Relaxed structures from a DFT study of N on Te's site at the intrinsic stacking fault on (111) in ZnTe (F-43m)

They can include metastable forms and reference structures, such as a clean host or a free molecule. Learned potentials proposed many of the starting structures, and made any amorphous part.

A guest at one site (NTe95Zn96, charge -1), relaxed in r2SCAN:
192
Lattice="12.9704 -7.4884 0 0 14.9769 0 0 0 28.2747" pbc="T T T"
Zn 6.494 -3.75 -0.003
Zn 6.477 3.739 -0.003
Zn 0 7.497 -0.003
Te 6.501 -3.754 2.649
Te 10.812 -3.745 2.647
Te 0 -0.001 2.646
Te 4.322 -0.003 2.647
Te 8.647 -0.001 2.631
Te 2.159 3.743 2.647
Te 6.47 3.735 2.648
Te 10.808 3.746 2.647
Te 0 7.505 2.649
Te 4.324 7.488 2.631
Te 8.649 7.485 2.647
Te 2.163 11.234 2.647
Zn 6.489 -1.253 3.53
Zn 2.159 -1.247 3.549
Zn 10.811 -1.244 3.53
Zn 0 2.492 3.549
Zn 8.642 2.494 3.53
Zn 2.161 6.245 3.53
Zn 6.482 6.236 3.53
Zn 10.812 6.241 3.549
Zn 4.329 9.983 3.53
Zn 8.662 -5.002 3.565
Zn 4.309 2.487 3.565
Zn 0 10.001 3.565
Te 8.682 -5.012 6.217
Te 6.493 -1.255 6.173
Te 2.159 -1.247 6.197
Te 10.811 -1.239 6.173
Te 0 2.492 6.197
Te 4.29 2.476 6.217
Te 8.638 2.493 6.173
Te 2.16 6.249 6.173
Te 6.479 6.234 6.173
Te 10.812 6.242 6.197
Te 0 10.024 6.217
Te 4.333 9.981 6.173
Zn 4.328 -2.498 7.068
Zn 8.657 -2.501 7.071
Zn 6.477 1.242 7.071
Zn 10.809 1.259 7.071
Zn 0 4.996 7.068
Zn 4.314 4.987 7.071
Zn 8.644 4.99 7.068
Zn 2.163 8.747 7.071
Zn 6.495 8.731 7.071
Zn 10.849 -6.264 7.163
Zn 2.122 1.225 7.163
Zn 0 12.526 7.163
Te 4.326 -2.497 9.701
Te 8.665 -2.5 9.71
Te 6.474 1.236 9.71
Te 10.804 1.265 9.711
Te 0.001 4.995 9.701
Te 4.307 4.989 9.711
Te 8.646 4.992 9.701
Te 6.498 8.724 9.71
Te 2.167 8.754 9.711
Te 10.899 -6.292 9.816
Te 2.072 1.196 9.816
Te 0.001 12.585 9.816
Zn 10.82 -3.769 10.609
Zn 6.491 -3.747 10.576
Zn 4.297 0.004 10.609
Zn 8.648 0 10.601
Zn 2.152 3.719 10.609
Zn 6.481 3.742 10.576
Zn 10.826 3.767 10.609
Zn 0.001 7.494 10.576
Zn 4.324 7.489 10.601
Zn 8.675 7.492 10.609
Zn 2.146 11.255 10.609
Zn 0 0.001 11.256
Te 10.873 -3.874 13.249
Te 6.503 -3.754 13.227
N 0 0.001 13.242
Te 4.179 0.01 13.249
Te 2.098 3.614 13.248
Te 6.469 3.735 13.227
Te 10.89 3.866 13.249
Te 0.001 7.509 13.227
Te 8.792 7.499 13.249
Te 2.081 11.354 13.248
Te 8.648 0.001 13.254
Te 4.324 7.489 13.254
Zn 11.35 -6.552 13.9
Zn 1.621 0.937 13.9
Zn 0 13.106 13.9
Zn 8.71 -2.551 14.098
Zn 4.321 -2.494 14.072
Zn 6.405 1.221 14.098
Zn 10.826 1.332 14.098
Zn 4.26 4.937 14.098
Zn 0 4.989 14.073
Zn 8.65 4.994 14.073
Zn 6.565 8.71 14.098
Zn 2.146 8.82 14.098
Te 10.877 -6.279 16.648
Te 2.095 1.209 16.647
Te 0.001 12.559 16.647
Te 4.335 -2.502 16.747
Te 0.001 5.005 16.747
Te 8.637 4.986 16.747
Te 8.667 -2.509 16.762
Te 6.465 1.237 16.761
Te 10.81 1.272 16.762
Te 4.304 4.98 16.762
Te 6.507 8.726 16.762
Te 2.161 8.76 16.762
Zn 10.836 -3.801 17.591
Zn 6.494 -3.748 17.634
Zn 4.262 0.006 17.59
Zn 8.648 0 17.628
Zn 2.136 3.687 17.591
Zn 6.478 3.74 17.634
Zn 10.845 3.795 17.591
Zn 0.001 7.497 17.634
Zn 4.324 7.489 17.628
Zn 8.71 7.494 17.591
Zn 2.126 11.284 17.591
Zn 0 0 17.704
Te 10.814 -3.76 20.265
Te 6.487 -3.745 20.291
Te 0 -0.001 20.338
Te 4.308 0.003 20.265
Te 8.647 0 20.287
Te 2.157 3.729 20.265
Te 6.484 3.743 20.291
Te 10.819 3.756 20.265
Te 0 7.49 20.291
Te 4.324 7.488 20.287
Te 8.663 7.491 20.265
Te 2.152 11.244 20.265
Zn 8.654 -4.997 21.166
Zn 2.168 -1.252 21.187
Zn 10.809 -1.263 21.157
Zn 6.473 -1.241 21.157
Zn 0 2.502 21.186
Zn 4.317 2.492 21.166
Zn 8.66 2.503 21.157
Zn 2.162 6.225 21.157
Zn 6.498 6.247 21.157
Zn 10.804 6.237 21.186
Zn 0 9.992 21.166
Zn 4.312 9.992 21.157
Te 8.649 -4.994 23.825
Te 2.166 -1.251 23.843
Te 10.81 -1.252 23.821
Te 6.482 -1.248 23.821
Te 0 2.5 23.843
Te 4.322 2.494 23.825
Te 8.65 2.497 23.821
Te 2.161 6.236 23.821
Te 6.489 6.241 23.821
Te 10.805 6.237 23.843
Te 0 9.986 23.825
Te 4.321 9.986 23.821
Zn 10.808 -6.241 24.724
Zn 4.329 -2.5 24.727
Zn 8.646 -2.497 24.711
Zn 2.163 1.248 24.724
Zn 6.487 1.248 24.711
Zn 10.809 1.246 24.711
Zn 0 4.997 24.727
Zn 4.325 4.992 24.711
Zn 8.643 4.989 24.727
Zn 2.162 8.735 24.711
Zn 6.485 8.736 24.711
Zn 0 12.479 24.724
Te 10.808 -6.241 27.378
Te 4.329 -2.5 27.382
Te 8.649 -2.498 27.367
Te 2.162 1.247 27.378
Te 6.484 1.246 27.367
Te 10.809 1.249 27.367
Te 0 4.998 27.382
Te 4.322 4.99 27.367
Te 8.642 4.988 27.382
Te 2.162 8.738 27.367
Te 6.487 8.734 27.367
Te 0 12.479 27.378
Zn 10.809 -3.745 28.27
Zn 0 -0.001 28.27
Zn 4.324 -0.001 28.27
Zn 8.647 -0.001 28.257
Zn 2.162 3.744 28.27
Zn 10.808 3.743 28.27
Zn 4.324 7.487 28.257
Zn 8.647 7.487 28.27
Zn 2.163 11.231 28.27

A guest at one site (NTe95Zn96, charge -1), relaxed in r2SCAN:
192
Lattice="12.9704 -7.4884 0 0 14.9769 0 0 0 28.2747" pbc="T T T"
Te 6.488 -3.743 2.633
Te 10.808 -3.742 2.622
Te 0 0.001 2.629
Te 4.325 0.001 2.629
Te 8.649 0 2.632
Te 2.162 3.747 2.629
Te 6.487 3.747 2.622
Te 10.807 3.746 2.632
Te 0.001 7.492 2.632
Te 4.323 7.492 2.632
Te 8.646 7.488 2.632
Te 2.162 11.233 2.622
Zn 8.651 -4.992 3.526
Zn 12.969 -4.989 3.52
Zn 2.162 -1.249 3.52
Zn 6.485 -1.246 3.524
Zn 10.812 -1.249 3.526
Zn 4.326 2.499 3.52
Zn 8.644 2.496 3.526
Zn 2.162 6.242 3.524
Zn 6.482 6.24 3.526
Zn 10.81 6.242 3.524
Zn 0.001 9.99 3.526
Zn 4.323 9.99 3.526
Te 8.655 -4.996 6.178
Te 10.817 -1.251 6.178
Te 2.163 -1.247 6.171
Te 6.486 -1.247 6.174
Te 0.001 2.498 6.171
Te 4.324 2.498 6.171
Te 8.64 2.493 6.177
Te 2.162 6.243 6.174
Te 6.478 6.238 6.177
Te 10.809 6.242 6.174
Te 0 9.995 6.178
Te 4.325 9.995 6.178
Zn 10.819 -6.244 7.085
Zn 4.325 -2.484 7.084
Zn 8.649 -2.496 7.065
Zn 2.163 1.25 7.064
Zn 6.477 1.244 7.084
Zn 10.809 1.25 7.064
Zn 0.01 4.989 7.084
Zn 4.315 4.989 7.084
Zn 8.646 4.993 7.065
Zn 2.162 8.74 7.065
Zn 6.486 8.738 7.064
Zn 0.001 12.493 7.085
Te 10.832 -6.249 9.732
Te 4.321 -2.471 9.732
Te 8.647 -2.495 9.707
Te 2.163 1.25 9.71
Te 6.463 1.24 9.732
Te 10.809 1.249 9.708
Te 0.02 4.978 9.732
Te 4.305 4.978 9.732
Te 8.649 4.994 9.707
Te 2.163 8.736 9.707
Te 6.486 8.737 9.708
Te 0.004 12.506 9.732
Zn 6.479 -3.74 10.606
Zn 10.809 -3.743 10.607
Zn 8.641 0.005 10.607
Zn 6.487 3.746 10.607
Zn 10.817 3.749 10.607
Zn 0.001 7.482 10.607
Zn 4.325 7.482 10.607
Zn 8.655 7.494 10.607
Zn 2.162 11.233 10.606
Zn 0.037 0.022 10.695
Zn 4.289 0.021 10.695
Zn 2.163 3.705 10.695
Te 10.807 -3.744 13.249
Te 6.487 3.744 13.249
Te 2.162 11.23 13.249
Te 8.635 0.008 13.255
Te 12.969 -0.016 13.255
Te 10.823 3.75 13.256
Te 4.325 7.472 13.255
Te 8.66 7.497 13.256
Te 6.472 11.238 13.255
Te 0.086 0.049 13.357
Te 4.238 0.049 13.356
Te 2.162 3.644 13.356
Zn 8.645 -2.496 14.134
Zn 10.808 1.247 14.144
Zn 8.649 4.992 14.133
Zn 2.162 8.733 14.133
Zn 6.485 8.735 14.144
Zn 10.834 -6.244 14.159
Zn 4.314 -2.474 14.159
Zn 6.46 1.244 14.159
Zn 0.015 4.971 14.159
Zn 4.308 4.971 14.159
Zn 0.011 12.503 14.16
Zn 2.16 1.246 14.787
Te 10.953 -6.25 16.797
Te 8.631 -2.489 16.784
Te 4.259 -2.369 16.797
N 2.162 1.246 16.774
Te 6.341 1.238 16.797
Te 10.808 1.247 16.794
Te 0.079 4.871 16.797
Te 4.244 4.87 16.797
Te 8.663 5 16.784
Te 2.162 8.717 16.784
Te 6.485 8.734 16.795
Te 0.065 12.608 16.797
Zn 0.542 0.311 17.435
Zn 3.783 0.313 17.434
Zn 2.162 3.117 17.433
Zn 6.419 -3.695 17.638
Zn 10.813 -3.748 17.628
Zn 8.569 0.029 17.638
Zn 6.481 3.74 17.627
Zn 10.875 3.795 17.637
Zn 0.012 7.404 17.638
Zn 4.311 7.403 17.638
Zn 8.726 7.518 17.638
Zn 2.163 11.236 17.627
Te 0.062 0.034 20.164
Te 4.261 0.034 20.163
Te 2.161 3.671 20.163
Te 10.816 -3.751 20.295
Te 8.631 0.009 20.291
Te 12.968 -0.02 20.291
Te 6.476 3.738 20.294
Te 10.825 3.75 20.291
Te 4.324 7.468 20.291
Te 8.661 7.497 20.291
Te 2.161 11.24 20.295
Te 6.468 11.238 20.291
Zn 6.418 -1.212 21.094
Zn 2.161 6.162 21.094
Zn 10.874 6.277 21.094
Zn 8.646 -4.978 21.164
Zn 10.795 -1.258 21.163
Zn 2.161 -1.213 21.157
Zn 0.032 2.476 21.157
Zn 4.29 2.476 21.157
Zn 8.646 2.51 21.163
Zn 6.498 6.231 21.163
Zn 0.013 9.975 21.163
Zn 4.309 9.975 21.163
Te 8.643 -4.988 23.824
Te 2.162 -1.245 23.816
Te 6.463 -1.236 23.777
Te 10.802 -1.247 23.824
Te 0.003 2.494 23.816
Te 4.32 2.494 23.816
Te 8.651 2.5 23.823
Te 2.161 6.214 23.777
Te 6.491 6.241 23.823
Te 10.831 6.253 23.777
Te 0.002 9.978 23.824
Te 4.321 9.978 23.824
Zn 10.812 -6.24 24.696
Zn 4.321 -2.494 24.696
Zn 8.624 -2.484 24.686
Zn 2.162 1.248 24.706
Zn 6.482 1.248 24.696
Zn 10.808 1.248 24.708
Zn 0.001 4.989 24.696
Zn 4.322 4.989 24.696
Zn 8.669 5.005 24.685
Zn 2.162 8.71 24.685
Zn 6.485 8.736 24.709
Zn 0.002 12.483 24.696
Te 8.639 -2.491 27.35
Te 8.655 4.998 27.349
Te 2.161 8.728 27.35
Te 10.808 -6.24 27.357
Te 4.324 -2.496 27.357
Te 2.162 1.249 27.364
Te 6.486 1.248 27.356
Te 10.808 1.249 27.366
Te 0 4.994 27.357
Te 4.323 4.994 27.356
Te 6.485 8.737 27.367
Te -0.001 12.481 27.356
Zn 10.804 -3.741 28.239
Zn -0.001 0 28.249
Zn 4.324 0 28.249
Zn 2.162 3.746 28.249
Zn 6.49 3.748 28.238
Zn 2.162 11.228 28.239
Zn 6.485 -3.742 28.252
Zn 8.645 0.001 28.252
Zn 10.809 3.746 28.252
Zn 0.001 7.488 28.252
Zn 4.323 7.488 28.252
Zn 8.648 7.489 28.252

A guest at one site (NTe95Zn96, charge -1), relaxed in r2SCAN:
192
Lattice="12.9704 -7.4884 0 0 14.9769 0 0 0 28.2747" pbc="T T T"
Zn 10.824 -3.752 0.036
Zn 6.49 -3.744 0.002
Zn 0.004 0.002 0.017
Zn 4.321 0.003 0.017
Zn 8.651 -0.003 0.002
Zn 2.162 3.741 0.017
Zn 6.471 3.736 0.036
Zn 10.805 3.744 0.002
Zn 0.002 7.493 0.002
Zn 4.323 7.494 0.002
Zn 8.644 7.486 0.002
Zn 2.162 11.25 0.036
Te 6.493 -3.744 2.645
Te 8.652 -0.005 2.645
Te 10.803 3.744 2.645
Te 0.003 7.496 2.645
Te 4.322 7.496 2.645
Te 8.643 7.484 2.645
Te 10.843 -3.762 2.687
Te 0.005 0.003 2.664
Te 4.321 0.003 2.664
Te 2.163 3.741 2.664
Te 6.453 3.726 2.687
Te 2.163 11.272 2.687
Zn 8.655 -4.995 3.541
Zn 10.816 -1.251 3.542
Zn 6.487 -1.247 3.544
Zn 8.641 2.493 3.542
Zn 2.163 6.242 3.544
Zn 6.479 6.237 3.542
Zn 10.809 6.241 3.544
Zn 0.001 9.994 3.541
Zn 4.324 9.993 3.542
Zn 2.163 -1.201 3.629
Zn 0.041 2.474 3.629
Zn 4.285 2.474 3.63
Te 8.655 -4.996 6.181
Te 10.817 -1.251 6.181
Te 6.472 -1.239 6.177
Te 8.641 2.492 6.182
Te 2.162 6.224 6.177
Te 6.478 6.237 6.182
Te 10.824 6.249 6.177
Te 0 9.993 6.181
Te 4.325 9.993 6.181
Te 2.162 -1.14 6.283
Te 0.093 2.443 6.283
Te 4.231 2.443 6.284
Zn 8.635 -2.488 7.04
Zn 8.66 5 7.04
Zn 2.163 8.722 7.04
Zn 10.835 -6.215 7.074
Zn 12.963 -2.531 7.073
Zn 10.809 1.249 7.067
Zn 6.46 1.273 7.074
Zn 4.333 4.958 7.074
Zn 6.486 8.737 7.067
Zn 0.035 12.491 7.073
Zn 4.29 12.492 7.074
Zn 2.162 1.249 7.715
Te 10.953 -6.259 9.704
Te 8.635 -2.489 9.683
Te 4.267 -2.362 9.704
N 2.162 1.248 9.697
Te 6.341 1.23 9.704
Te 10.809 1.248 9.709
Te 0.088 4.877 9.704
Te 4.235 4.876 9.704
Te 8.659 4.999 9.683
Te 2.162 8.723 9.683
Te 6.486 8.736 9.71
Te 0.056 12.615 9.704
Zn 0.54 0.312 10.354
Zn 3.783 0.312 10.355
Zn 2.16 3.12 10.353
Zn 10.82 -3.751 10.517
Zn 6.426 -3.689 10.55
Zn 8.569 0.024 10.549
Zn 6.474 3.738 10.517
Zn 10.868 3.8 10.55
Zn 0.019 7.41 10.55
Zn 4.305 7.409 10.549
Zn 8.725 7.512 10.55
Zn 2.162 11.246 10.517
Te 0.068 0.039 13.102
Te 4.255 0.039 13.102
Te 2.162 3.666 13.102
Te 6.466 -3.733 13.214
Te 10.8 -3.739 13.196
Te 8.627 0.009 13.214
Te 6.494 3.749 13.196
Te 10.827 3.756 13.215
Te 0.001 7.467 13.214
Te 4.322 7.467 13.214
Te 8.666 7.498 13.215
Te 2.161 11.222 13.196
Zn 10.869 -6.247 14.047
Zn 4.298 -2.44 14.047
Zn 6.424 1.241 14.047
Zn 0.036 4.942 14.047
Zn 4.287 4.943 14.047
Zn 0.024 12.536 14.047
Zn 8.641 -2.494 14.091
Zn 10.808 1.248 14.088
Zn 8.652 4.995 14.091
Zn 2.161 8.73 14.091
Zn 6.484 8.736 14.088
Zn 2.161 1.248 14.164
Te 10.823 -6.247 16.732
Te 4.322 -2.481 16.731
Te 6.472 1.241 16.732
Te 0.013 4.983 16.732
Te 4.311 4.983 16.732
Te 0.002 12.496 16.731
Te 8.651 -2.499 16.758
Te 2.162 1.248 16.807
Te 10.809 1.248 16.757
Te 8.644 4.99 16.758
Te 2.162 8.74 16.758
Te 6.485 8.736 16.757
Zn 10.822 -3.752 17.627
Zn 6.477 -3.737 17.633
Zn 8.637 0.003 17.633
Zn 6.472 3.736 17.627
Zn 10.817 3.751 17.633
Zn 0.003 7.478 17.633
Zn 4.322 7.477 17.633
Zn 8.658 7.492 17.633
Zn 2.162 11.248 17.626
Zn 4.329 -0.003 17.661
Zn 2.162 3.75 17.661
Zn 12.966 7.485 17.661
Te 6.483 -3.743 20.294
Te 10.811 -3.747 20.288
Te 4.327 -0.003 20.315
Te 8.644 0 20.294
Te 2.161 3.749 20.315
Te 6.481 3.742 20.288
Te 10.809 3.746 20.294
Te 0 7.485 20.294
Te 4.322 7.485 20.294
Te 8.649 7.488 20.294
Te 12.965 7.485 20.315
Te 2.161 11.235 20.288
Zn 8.647 -4.992 21.18
Zn 12.968 -4.992 21.193
Zn 6.489 -1.251 21.198
Zn 10.807 -1.251 21.18
Zn 4.325 2.497 21.193
Zn 8.645 2.497 21.18
Zn 2.161 6.245 21.198
Zn 6.485 6.238 21.18
Zn 10.803 6.237 21.198
Zn 0.001 9.984 21.18
Zn 4.321 9.984 21.18
Zn 2.161 13.726 21.193
Te 8.649 -4.993 23.837
Te 2.162 -1.249 23.847
Te 10.81 -1.25 23.837
Te -0.001 2.497 23.847
Te 4.325 2.497 23.847
Te 8.645 2.496 23.837
Te 6.484 6.239 23.837
Te 0.001 9.987 23.837
Te 4.323 9.987 23.837
Te 6.491 -1.251 23.853
Te 2.162 6.247 23.853
Te 10.803 6.237 23.853
Zn 10.808 -6.24 24.741
Zn 4.324 -2.496 24.741
Zn 8.655 -2.501 24.743
Zn 2.162 1.248 24.738
Zn 6.486 1.248 24.741
Zn 10.809 1.248 24.727
Zn 0 4.993 24.741
Zn 4.324 4.993 24.741
Zn 8.639 4.988 24.743
Zn 2.162 8.746 24.743
Zn 6.485 8.737 24.727
Zn 0 12.481 24.741
Te 10.81 -6.242 27.392
Te 4.325 -2.493 27.392
Te 8.662 -2.504 27.394
Te 2.162 1.249 27.388
Te 6.484 1.247 27.392
Te 10.809 1.249 27.376
Te 0.003 4.993 27.392
Te 4.322 4.993 27.392
Te 8.633 4.985 27.394
Te 6.486 8.737 27.376
Te 2.162 8.754 27.395
Te -0.001 12.484 27.392

A guest at one site (NTe95Zn96, charge -1), relaxed in r2SCAN:
192
Lattice="12.9704 -7.4884 0 0 14.9769 0 0 0 28.2747" pbc="T T T"
Zn 10.799 -3.778 0.014
Zn 4.298 0.026 0.014
Zn 8.647 0.001 0.003
Zn 2.171 3.71 0.014
Zn 10.844 3.754 0.014
Zn 4.324 7.489 0.003
Zn 8.672 7.515 0.014
Zn 2.127 11.242 0.014
Zn 0 0.001 0.646
Te 10.894 -3.86 2.645
Te 6.474 -3.737 2.63
N 0 0 2.628
Te 4.18 -0.015 2.645
Te 8.647 0.001 2.645
Te 2.076 3.629 2.645
Te 6.497 3.751 2.63
Te 10.866 3.877 2.645
Te 0 7.476 2.63
Te 4.324 7.489 2.645
Te 8.79 7.473 2.645
Te 2.104 11.365 2.645
Zn 1.622 -0.935 3.284
Zn 0 1.873 3.284
Zn 11.349 6.553 3.284
Zn 8.659 -4.998 3.465
Zn 10.823 -1.328 3.483
Zn 6.409 -1.22 3.483
Zn 4.312 2.49 3.465
Zn 8.709 2.55 3.483
Zn 2.147 6.161 3.483
Zn 6.562 6.269 3.483
Zn 0 9.999 3.465
Zn 4.262 10.038 3.483
Te 2.101 -1.212 6.012
Te 0 2.426 6.012
Te 10.87 6.276 6.012
Te 8.656 -4.997 6.136
Te 10.807 -1.265 6.138
Te 6.471 -1.237 6.138
Te 4.315 2.492 6.136
Te 8.663 2.504 6.138
Te 2.163 6.224 6.138
Te 6.5 6.251 6.138
Te 0 9.996 6.136
Te 4.308 9.993 6.138
Zn 4.259 -2.458 6.942
Zn 0 4.919 6.942
Zn 8.711 5.03 6.942
Zn 10.84 -6.258 7.004
Zn 8.634 -2.505 7.008
Zn 2.131 1.231 7.004
Zn 10.824 1.243 7.008
Zn 6.483 1.265 7.008
Zn 4.337 4.983 7.008
Zn 2.147 8.731 7.008
Zn 6.487 8.753 7.008
Zn 0 12.518 7.004
Te 4.302 -2.483 9.625
Te 0 4.968 9.625
Te 8.669 5.006 9.625
Te 10.812 -6.241 9.662
Te 8.642 -2.495 9.669
Te 2.159 1.247 9.662
Te 10.811 1.244 9.669
Te 6.488 1.253 9.668
Te 4.329 4.993 9.669
Te 2.159 8.732 9.669
Te 6.482 8.742 9.669
Te 0 12.485 9.662
Zn 6.464 -3.731 10.536
Zn 10.81 -3.747 10.548
Zn 4.32 0.001 10.548
Zn 2.16 3.742 10.548
Zn 10.811 3.748 10.548
Zn 6.507 3.757 10.536
Zn 0 7.465 10.536
Zn 8.651 7.49 10.548
Zn 2.16 11.237 10.548
Zn 0 0.001 10.557
Zn 8.647 0.001 10.556
Zn 4.324 7.489 10.556
Te 6.478 -3.739 13.21
Te 10.809 -3.743 13.218
Te 0 0.001 13.225
Te 4.323 0 13.218
Te 8.647 0.001 13.223
Te 2.161 3.746 13.218
Te 6.492 3.749 13.21
Te 10.808 3.746 13.218
Te 0 7.481 13.21
Te 4.323 7.489 13.223
Te 8.647 7.488 13.218
Te 2.162 11.234 13.218
Zn 10.807 -6.239 14.118
Zn 4.322 -2.494 14.124
Zn 8.643 -2.498 14.113
Zn 2.163 1.25 14.118
Zn 10.812 1.248 14.113
Zn 6.484 1.253 14.113
Zn 0 4.992 14.124
Zn 4.327 4.99 14.113
Zn 8.648 4.994 14.124
Zn 2.157 8.736 14.113
Zn 6.486 8.742 14.113
Zn 0 12.48 14.118
Te 10.809 -6.239 16.78
Te 4.326 -2.497 16.787
Te 8.648 -2.497 16.777
Te 2.162 1.249 16.78
Te 6.483 1.25 16.777
Te 10.81 1.251 16.777
Te 0 4.996 16.787
Te 4.323 4.991 16.777
Te 8.644 4.992 16.787
Te 2.16 8.739 16.777
Te 6.487 8.738 16.777
Te 0 12.482 16.78
Zn 6.49 -3.746 17.684
Zn 10.808 -3.744 17.681
Zn 0 0.001 17.678
Zn 4.323 0.002 17.681
Zn 8.647 0.001 17.67
Zn 2.162 3.744 17.681
Zn 6.48 3.742 17.684
Zn 10.81 3.745 17.681
Zn 0 7.496 17.684
Zn 4.324 7.49 17.67
Zn 8.648 7.49 17.681
Zn 2.161 11.234 17.681
Te 6.498 -3.751 20.334
Te 10.811 -3.744 20.33
Te 0 0.001 20.326
Te 4.322 -0.001 20.331
Te 8.647 0.001 20.318
Te 2.159 3.744 20.33
Te 6.472 3.738 20.334
Te 10.808 3.748 20.33
Te 0 7.504 20.334
Te 4.323 7.489 20.318
Te 8.649 7.488 20.331
Te 2.162 11.236 20.33
Zn 8.661 -4.999 21.248
Zn 6.487 -1.25 21.217
Zn 2.159 -1.245 21.232
Zn 10.81 -1.244 21.217
Zn 0 2.493 21.232
Zn 4.31 2.489 21.248
Zn 8.643 2.497 21.217
Zn 2.16 6.245 21.217
Zn 6.483 6.238 21.217
Zn 10.812 6.243 21.232
Zn 0 10.002 21.248
Zn 4.327 9.985 21.217
Te 8.679 -5.01 23.899
Te 6.489 -1.252 23.86
Te 2.158 -1.245 23.879
Te 10.811 -1.242 23.86
Te 0 2.493 23.879
Te 4.291 2.478 23.899
Te 8.641 2.496 23.86
Te 2.159 6.247 23.86
Te 6.481 6.236 23.86
Te 10.812 6.243 23.879
Te 0 10.023 23.899
Te 4.33 9.985 23.86
Zn 10.848 -6.262 24.842
Zn 4.324 -2.496 24.761
Zn 8.653 -2.5 24.756
Zn 2.123 1.226 24.842
Zn 6.478 1.246 24.756
Zn 10.81 1.256 24.756
Zn 0 4.994 24.761
Zn 4.317 4.989 24.756
Zn 8.646 4.993 24.761
Zn 2.161 8.745 24.756
Zn 6.492 8.734 24.756
Zn 0 12.527 24.842
Te 4.31 -2.487 27.395
Te 8.653 -2.5 27.396
Te 6.478 1.245 27.396
Te 10.809 1.256 27.396
Te 0 4.977 27.395
Te 4.317 4.989 27.396
Te 8.661 5.001 27.395
Te 2.161 8.745 27.396
Te 6.492 8.734 27.396
Te 10.9 -6.293 27.496
Te 2.071 1.196 27.496
Te 0 12.587 27.496
Zn 6.473 -3.736 28.261
Zn 6.498 3.752 28.261
Zn 0 7.475 28.261
